Relaxed structures: C2/m Y2Si2O7(010) on Fm-3m ZrO2(111)

2 cells of Y2Si2O7(010) on 6 of ZrO2(111), with [100] along [10-1]; the film is strained by +4.8% and +0.7% in the plane and −3.0% along its normal. The learned potential PET-MAD placed the film on the substrate, for up to three pairs of terminations. DFT then relaxed up to 6 Å on each side of the interface, with the rest of the substrate held and the rest of the film rigid, and the same atoms of each slab alone.

The strained slab of C2/m Y2Si2O7(010) alone (70 O, 20 Si and 20 Y atoms), relaxed in r2SCAN+rVV10:
110
Lattice="-7.1852 0 0 1.7963 -9.3339 0 0 0 33.6" pbc="T T F"
Y 0.053 -8.205 6.631
Y -0.841 -3.53 6.631
O -1.776 -6.943 6.686
O -6.197 -4.791 6.687
O -2.671 -2.268 6.685
O -7.097 -0.131 6.686
Si -2.367 -6.238 8.019
O -3.987 -5.868 8.002
Si -5.606 -5.496 8.02
Si -3.265 -1.571 8.021
O -4.884 -1.2 8.003
Si -6.504 -0.829 8.021
O 0.797 -6.95 8.176
O -1.585 -4.784 8.176
O -0.101 -2.283 8.183
O -2.484 -0.118 8.182
O -5.017 -9.255 9.359
O -2.056 -7.141 9.36
O -5.917 -4.593 9.361
O -2.955 -2.478 9.359
Y 0.055 -8.198 9.901
Y -0.842 -3.536 9.901
Y -3.537 -8.199 10.693
Y -4.436 -3.533 10.693
O -1.46 -9.256 11.142
O -5.615 -7.143 11.142
O -2.359 -4.59 11.142
O -6.514 -2.477 11.142
O -2.873 -6.882 12.454
Si -5.953 -6.236 12.454
O -0.394 -5.865 12.455
Si -2.021 -5.496 12.455
O -5.099 -4.851 12.454
O -3.771 -2.215 12.454
Si -6.851 -1.569 12.454
O -1.292 -1.198 12.455
Si -2.919 -0.829 12.455
O -5.997 -0.184 12.454
O -1.457 -9.264 13.779
O -5.622 -7.135 13.779
O -2.355 -4.597 13.779
O -6.52 -2.467 13.779
Y -3.539 -8.201 14.175
Y -4.437 -3.534 14.175
Y 0.054 -8.2 15.08
Y -0.844 -3.533 15.08
O -5.047 -9.262 15.477
O -2.029 -7.136 15.476
O -5.945 -4.595 15.477
O -2.927 -2.469 15.476
O 0.72 -6.882 16.8
Si -2.361 -6.236 16.8
O -3.987 -5.865 16.801
Si -5.613 -5.496 16.801
O -1.506 -4.851 16.799
O -0.178 -2.215 16.8
Si -3.259 -1.569 16.8
O -4.885 -1.198 16.801
Si -6.511 -0.829 16.801
O -2.405 -0.184 16.799
O -5.049 -9.264 18.125
O -2.029 -7.135 18.125
O -5.948 -4.597 18.125
O -2.927 -2.467 18.125
Y 0.054 -8.201 18.521
Y -0.845 -3.534 18.521
Y -3.538 -8.2 19.425
Y -4.436 -3.533 19.425
O -1.455 -9.262 19.823
O -5.622 -7.136 19.822
O -2.353 -4.595 19.823
O -6.52 -2.469 19.822
O -2.873 -6.882 21.146
Si -5.953 -6.236 21.146
O -0.394 -5.865 21.147
Si -2.021 -5.496 21.146
O -5.099 -4.851 21.145
O -3.771 -2.215 21.146
Si -6.851 -1.569 21.146
O -1.292 -1.198 21.147
Si -2.919 -0.829 21.146
O -5.997 -0.184 21.145
O -1.46 -9.253 22.456
O -5.619 -7.146 22.456
O -2.358 -4.586 22.456
O -6.517 -2.479 22.456
Y -3.539 -8.2 22.908
Y -4.437 -3.533 22.908
Y 0.054 -8.2 23.709
Y -0.844 -3.533 23.709
O -5.011 -9.251 24.251
O -2.064 -7.151 24.253
O -5.909 -4.584 24.251
O -2.962 -2.484 24.253
O 0.793 -6.946 25.425
O -1.583 -4.787 25.422
O -0.105 -2.279 25.425
O -2.482 -0.12 25.422
Si -2.369 -6.24 25.592
O -3.987 -5.869 25.608
Si -5.604 -5.495 25.591
Si -3.267 -1.573 25.592
O -4.885 -1.202 25.608
Si -6.502 -0.828 25.591
O -1.773 -6.926 26.933
O -6.197 -4.803 26.928
O -2.671 -2.259 26.933
O -7.095 -0.136 26.928
Y 0.055 -8.204 26.97
Y -0.843 -3.537 26.97
